Relaxed structures: Fm-3m CaF2(111) on Fm-3m Na2Te(111)

7 cells of CaF2(111) on 4 of Na2Te(111), with [12-3] along [10-1]; the film is strained by +0.6% and +0.6% in the plane and −0.6% along its normal. The learned potential PET-MAD placed the film on the substrate, for up to three pairs of terminations. DFT then relaxed up to 6 Å on each side of the interface, with the rest of the substrate held and the rest of the film rigid, and the same atoms of each slab alone.

The interface (42 Ca, 84 F, 40 Na and 20 Te atoms), relaxed in r2SCAN+rVV10:
186
Lattice="10.2155 0 0 -5.1078 8.8469 0 0 0 51.2" pbc="T T F"
Na 2.556 1.477 6.642
Na 7.664 1.477 6.642
Na 0.002 5.901 6.642
Na 5.11 5.901 6.642
Te 0.004 2.951 7.512
Te 5.112 2.951 7.512
Te -2.55 7.375 7.512
Te 2.558 7.375 7.512
Na 0.007 0.006 8.612
Na 5.115 0.006 8.612
Na -2.547 4.429 8.612
Na 2.561 4.429 8.612
Na -0.004 2.945 10.674
Na 5.103 2.945 10.674
Na -2.558 7.369 10.674
Na 2.549 7.369 10.674
Te 0 0 11.723
Te 5.108 0 11.723
Te -2.554 4.423 11.723
Te 2.554 4.423 11.723
Na 2.554 1.474 12.766
Na 7.662 1.474 12.766
Na 0 5.898 12.766
Na 5.108 5.898 12.766
Na 0 0 14.851
Na 5.108 0 14.851
Na -2.554 4.423 14.851
Na 2.554 4.423 14.851
Te 2.554 1.474 15.894
Te 7.662 1.474 15.894
Te 0 5.898 15.894
Te 5.108 5.898 15.894
Na 0 2.949 16.936
Na 5.108 2.949 16.936
Na -2.554 7.372 16.936
Na 2.554 7.372 16.936
Na 2.554 1.474 19.021
Na 7.662 1.474 19.021
Na 0 5.898 19.021
Na 5.108 5.898 19.021
Te 0 2.949 20.064
Te 5.108 2.949 20.064
Te -2.554 7.372 20.064
Te 2.554 7.372 20.064
Na 5.104 0.003 21.103
Na 10.209 0.006 21.145
Na -2.531 4.421 21.115
Na 2.547 4.424 21.145
Na 0.03 2.935 23.222
Na 5.116 3.001 23.162
Na -2.587 7.371 23.157
Na 2.575 7.371 23.193
Te 5.057 0.028 24.224
Te -2.451 4.453 24.242
Te 2.605 4.414 24.323
Te 5.045 8.838 24.32
Na 2.51 1.359 25.12
Na 0.111 6.006 25.116
Na 7.443 1.579 25.158
Na 5.278 5.885 25.241
F 2.459 0.693 27.294
F 6.3 1.833 27.29
F 6.618 5.68 27.344
F 0.25 6.724 27.285
F -0.48 3.074 27.497
F 3.863 8.132 27.582
F 3.229 4.359 27.679
Ca 4.677 0.12 28.015
Ca 1.715 2.733 28.223
Ca 5.382 3.907 28.241
Ca -1.275 5.159 28.162
Ca 2.449 6.439 28.232
Ca -4.141 7.786 28.175
Ca 8.347 1.389 28.288
F 4.002 2.163 28.929
F -1.931 7.324 28.852
F 0.316 1.004 29.006
F 7.534 3.526 28.997
F 0.929 4.8 28.998
F 4.668 6.065 29.031
F 1.646 8.553 28.951
F 4.625 0.112 30.488
F 8.29 1.397 30.545
F 1.755 2.684 30.517
F 5.365 3.918 30.541
F -1.233 5.216 30.498
F 2.44 6.468 30.534
F -4.086 7.744 30.514
Ca 0.282 0.982 31.314
Ca 3.923 2.225 31.277
Ca 7.554 3.524 31.315
Ca 0.987 4.784 31.299
Ca 4.642 6.046 31.301
Ca -1.923 7.314 31.262
Ca 1.695 8.559 31.288
F 2.458 0.568 32.07
F 6.1 1.817 32.063
F -0.464 3.097 32.056
F 3.181 4.355 32.065
F 6.828 5.624 32.067
F 0.252 6.877 32.068
F 3.915 8.15 32.062
F 0.264 0.986 33.63
F 3.912 2.249 33.63
F 7.56 3.513 33.63
F 0.993 4.777 33.63
F 4.642 6.041 33.63
F -1.926 7.305 33.63
F 1.723 8.569 33.63
Ca 2.452 0.564 34.402
Ca 6.101 1.828 34.402
Ca -0.467 3.092 34.402
Ca 3.182 4.356 34.402
Ca 6.83 5.619 34.402
Ca 0.263 6.883 34.402
Ca 3.912 8.147 34.402
F 4.641 0.142 35.175
F 8.289 1.406 35.175
F 1.722 2.67 35.175
F 5.37 3.933 35.175
F -1.197 5.197 35.175
F 2.452 6.461 35.175
F -4.115 7.725 35.175
F 2.452 0.564 36.745
F 6.101 1.828 36.745
F -0.466 3.092 36.745
F 3.182 4.356 36.745
F 6.831 5.62 36.745
F 0.263 6.883 36.745
F 3.912 8.147 36.745
Ca 4.641 0.143 37.517
Ca 8.29 1.407 37.517
Ca 1.723 2.671 37.517
Ca 5.371 3.934 37.517
Ca -1.196 5.198 37.517
Ca 2.452 6.462 37.517
Ca -4.115 7.726 37.517
F 0.263 0.985 38.29
F 3.911 2.248 38.29
F 7.559 3.512 38.29
F 0.992 4.776 38.29
F 4.641 6.04 38.29
F -1.926 7.304 38.29
F 1.722 8.568 38.29
F 4.641 0.14 39.863
F 8.29 1.404 39.863
F 1.723 2.668 39.863
F 5.371 3.932 39.863
F -1.196 5.196 39.863
F 2.452 6.459 39.863
F -4.115 7.723 39.863
Ca 0.259 0.984 40.639
Ca 3.908 2.247 40.639
Ca 7.556 3.511 40.639
Ca 0.989 4.775 40.639
Ca 4.637 6.039 40.639
Ca -1.93 7.303 40.639
Ca 1.718 8.567 40.639
F 2.451 0.561 41.412
F 6.1 1.825 41.412
F -0.467 3.089 41.412
F 3.181 4.352 41.412
F 6.829 5.616 41.412
F 0.262 6.88 41.412
F 3.911 8.144 41.412
F 0.268 0.983 42.958
F 3.917 2.247 42.958
F 7.565 3.511 42.958
F 0.998 4.775 42.958
F 4.646 6.038 42.958
F -1.921 7.302 42.958
F 1.728 8.566 42.958
Ca 2.454 0.559 43.737
Ca 6.102 1.823 43.737
Ca -0.465 3.087 43.737
Ca 3.184 4.351 43.737
Ca 6.832 5.615 43.737
Ca 0.265 6.878 43.737
Ca 3.913 8.142 43.737
F 4.645 0.14 44.537
F 8.293 1.404 44.537
F 1.726 2.668 44.537
F 5.374 3.932 44.537
F -1.193 5.196 44.537
F 2.456 6.459 44.537
F -4.111 7.723 44.537

The strained slab of Fm-3m CaF2(111) alone (42 Ca and 84 F atoms), relaxed in r2SCAN+rVV10:
126
Lattice="10.2155 0 0 -5.1078 8.8469 0 0 0 30.24" pbc="T T F"
F 2.463 0.569 6.568
F 6.111 1.831 6.567
F -0.456 3.096 6.568
F 3.192 4.359 6.566
F 6.841 5.624 6.567
F 0.274 6.887 6.566
F 3.921 8.151 6.567
Ca 1.732 2.674 7.35
Ca -1.187 5.203 7.35
Ca 4.652 0.147 7.35
Ca 8.299 1.41 7.35
Ca 5.38 3.938 7.35
Ca 2.462 6.465 7.35
Ca -4.106 7.73 7.35
F 0.273 0.989 8.129
F 3.922 2.253 8.129
F 7.57 3.517 8.129
F 1.002 4.78 8.128
F 4.652 6.044 8.129
F -1.917 7.309 8.129
F 1.733 8.572 8.129
F 4.651 0.147 9.672
F 8.299 1.41 9.672
F 1.732 2.674 9.672
F 5.381 3.938 9.673
F -1.186 5.202 9.672
F 2.462 6.465 9.672
F -4.106 7.729 9.672
Ca 0.272 0.989 10.45
Ca 7.569 3.516 10.45
Ca 1.002 4.78 10.45
Ca 4.65 6.044 10.45
Ca -1.917 7.308 10.45
Ca 1.732 8.572 10.45
Ca 3.921 2.252 10.45
F 2.461 0.567 11.222
F 6.11 1.831 11.222
F -0.457 3.095 11.222
F 3.191 4.359 11.222
F 6.84 5.623 11.222
F 0.272 6.886 11.222
F 3.921 8.15 11.222
F 0.272 0.988 12.789
F 3.92 2.252 12.789
F 7.569 3.516 12.789
F 1.001 4.78 12.789
F 4.65 6.044 12.789
F -1.917 7.308 12.789
F 1.731 8.571 12.789
Ca 2.46 0.567 13.561
Ca 6.109 1.831 13.561
Ca -0.458 3.095 13.561
Ca 3.19 4.359 13.561
Ca 6.838 5.622 13.561
Ca 0.271 6.886 13.561
Ca 3.92 8.15 13.561
F 4.649 0.145 14.334
F 8.297 1.409 14.334
F 1.73 2.672 14.334
F 5.379 3.936 14.334
F -1.188 5.2 14.334
F 2.46 6.464 14.334
F -4.107 7.728 14.334
F 2.461 0.567 15.904
F 6.109 1.831 15.904
F -0.458 3.095 15.904
F 3.19 4.359 15.904
F 6.839 5.622 15.904
F 0.272 6.886 15.904
F 3.92 8.15 15.904
Ca 4.649 0.146 16.677
Ca 8.298 1.409 16.677
Ca 1.731 2.673 16.677
Ca 5.379 3.937 16.677
Ca -1.188 5.201 16.677
Ca 2.46 6.465 16.677
Ca -4.107 7.729 16.677
F 0.271 0.987 17.449
F 3.919 2.251 17.449
F 7.568 3.515 17.449
F 1 4.779 17.449
F 4.649 6.043 17.449
F -1.918 7.306 17.449
F 1.73 8.57 17.449
F 4.65 0.143 19.022
F 8.298 1.407 19.022
F 1.731 2.671 19.022
F 5.379 3.935 19.022
F -1.188 5.198 19.022
F 2.461 6.462 19.022
F -4.107 7.726 19.022
Ca 0.267 0.986 19.798
Ca 3.916 2.25 19.798
Ca 7.564 3.514 19.798
Ca 0.997 4.778 19.798
Ca 4.645 6.042 19.798
Ca -1.922 7.306 19.798
Ca 1.727 8.569 19.798
F 2.459 0.564 20.572
F 6.108 1.827 20.572
F -0.459 3.091 20.572
F 3.189 4.355 20.572
F 6.838 5.619 20.572
F 0.271 6.883 20.572
F 3.919 8.147 20.572
F 0.276 0.986 22.117
F 3.925 2.25 22.117
F 7.573 3.514 22.117
F 1.006 4.777 22.117
F 4.654 6.041 22.117
F -1.913 7.305 22.117
F 1.736 8.569 22.117
Ca 2.462 0.562 22.896
Ca 6.11 1.826 22.896
Ca -0.457 3.09 22.896
Ca 3.192 4.354 22.896
Ca 6.84 5.617 22.896
Ca 0.273 6.881 22.896
Ca 3.921 8.145 22.896
F 4.653 0.143 23.696
F 8.301 1.407 23.696
F 1.734 2.671 23.696
F 5.383 3.934 23.696
F -1.185 5.198 23.696
F 2.464 6.462 23.696
F -4.103 7.726 23.696
